Relaxed structures: P-3m1 MgBr2(0001) on Pnma GeSe(100)

4 cells of MgBr2(0001) on 3 of GeSe(100), with [11-20] along [010]; the film is strained by +3.5% and −1.0% in the plane and −0.2% along its normal. The learned potential PET-MAD placed the film on the substrate, for up to three pairs of terminations. DFT then relaxed up to 6 Å on each side of the interface, with the rest of the substrate held and the rest of the film rigid, and the same atoms of each slab alone.

The interface (24 Br, 30 Ge, 12 Mg and 30 Se atoms), relaxed in r2SCAN+rVV10:
96
Lattice="3.7854 0 0 0 13.7133 0 0 0 57.6" pbc="T T F"
Ge 2.833 2.819 7.081
Ge 2.833 7.39 7.081
Ge 2.833 11.962 7.081
Se 0.943 4.536 7.293
Se 0.943 9.107 7.293
Se 0.943 13.678 7.293
Se 2.837 2.262 9.553
Se 2.837 6.833 9.553
Se 2.837 11.404 9.553
Ge 0.944 0.552 9.769
Ge 0.944 5.123 9.769
Ge 0.944 9.694 9.769
Ge 2.839 4.04 12.597
Ge 2.839 8.611 12.597
Ge 2.839 13.182 12.597
Se 0.946 2.337 12.865
Se 0.946 6.908 12.865
Se 0.946 11.479 12.865
Se 2.839 0.052 15.093
Se 2.839 4.623 15.093
Se 2.839 9.194 15.093
Ge 0.946 1.754 15.361
Ge 0.946 6.325 15.361
Ge 0.946 10.896 15.361
Ge 2.839 2.817 18.049
Ge 2.839 7.388 18.049
Ge 2.839 11.959 18.049
Se 0.946 4.519 18.317
Se 0.946 9.091 18.317
Se 0.946 13.662 18.317
Se 2.839 2.234 20.545
Se 2.839 6.805 20.545
Se 2.839 11.376 20.545
Ge 0.946 0.531 20.813
Ge 0.946 5.103 20.813
Ge 0.946 9.674 20.813
Ge 2.839 4.04 23.501
Ge 2.839 8.611 23.501
Ge 2.839 13.182 23.501
Se 0.946 2.337 23.769
Se 0.946 6.908 23.769
Se 0.946 11.479 23.769
Se 2.839 0.052 25.997
Se 2.839 4.623 25.997
Se 2.839 9.194 25.997
Ge 0.946 1.754 26.265
Ge 0.946 6.325 26.265
Ge 0.946 10.896 26.265
Ge 2.874 11.991 28.992
Ge 2.875 2.842 29.115
Ge 2.875 7.388 29.121
Se 0.981 -0.001 29.2
Se 0.982 4.561 29.334
Se 0.982 9.11 29.307
Se 2.876 11.447 31.492
Se 2.877 2.22 31.589
Se 2.876 6.842 31.618
Ge 0.984 0.485 31.685
Ge 0.983 5.119 31.806
Ge 0.983 9.739 31.754
Br 0.999 7.542 35.145
Br 0.999 0.697 35.188
Br 2.892 4.118 35.151
Br 2.893 10.975 35.175
Mg 0.999 2.99 36.65
Mg 2.892 6.401 36.629
Mg 1 9.82 36.647
Mg 2.892 13.261 36.67
Br 2.892 1.841 38.139
Br 1 5.264 38.127
Br 2.893 8.677 38.129
Br 1 12.11 38.142
Br 1.001 0.611 41.384
Br 2.894 4.039 41.384
Br 1.001 7.468 41.384
Br 2.894 10.896 41.384
Mg 1.002 2.9 42.868
Mg 2.895 6.328 42.868
Mg 1.002 9.756 42.868
Mg 2.895 13.185 42.868
Br 2.895 1.758 44.351
Br 1.002 5.186 44.351
Br 2.895 8.615 44.351
Br 1.002 12.043 44.351
Br 1.006 0.552 47.586
Br 2.899 3.981 47.586
Br 1.006 7.409 47.586
Br 2.899 10.837 47.586
Mg 1.004 2.837 49.066
Mg 2.897 6.265 49.066
Mg 1.004 9.694 49.066
Mg 2.897 13.122 49.066
Br 2.9 1.694 50.558
Br 1.007 5.122 50.558
Br 2.9 8.551 50.558
Br 1.007 11.979 50.558

The strained slab of P-3m1 MgBr2(0001) alone (24 Br and 12 Mg atoms), relaxed in r2SCAN+rVV10:
36
Lattice="3.7854 0 0 0 13.7133 0 0 0 28.8" pbc="T T F"
Br 1.01 0.734 6.71
Br 2.903 4.162 6.708
Br 1.006 7.591 6.71
Br 2.898 11.025 6.707
Mg 1.009 3.02 8.198
Mg 2.898 6.449 8.2
Mg 1.004 9.88 8.195
Mg 2.902 13.307 8.2
Br 2.904 1.873 9.679
Br 1.007 5.3 9.679
Br 2.898 8.732 9.677
Br 1.011 12.158 9.68
Br 1.006 0.647 12.919
Br 2.899 4.076 12.919
Br 1.006 7.504 12.919
Br 2.899 10.932 12.919
Mg 1.008 2.936 14.403
Mg 2.9 6.365 14.403
Mg 1.008 9.793 14.403
Mg 2.9 13.221 14.403
Br 2.901 1.794 15.886
Br 1.008 5.223 15.886
Br 2.901 8.651 15.886
Br 1.008 12.079 15.886
Br 1.012 0.589 19.121
Br 2.904 4.017 19.121
Br 1.012 7.445 19.121
Br 2.904 10.874 19.121
Mg 1.01 2.873 20.602
Mg 2.903 6.302 20.602
Mg 1.01 9.73 20.602
Mg 2.903 13.158 20.602
Br 2.905 1.731 22.093
Br 1.012 5.159 22.093
Br 2.905 8.587 22.093
Br 1.012 12.016 22.093
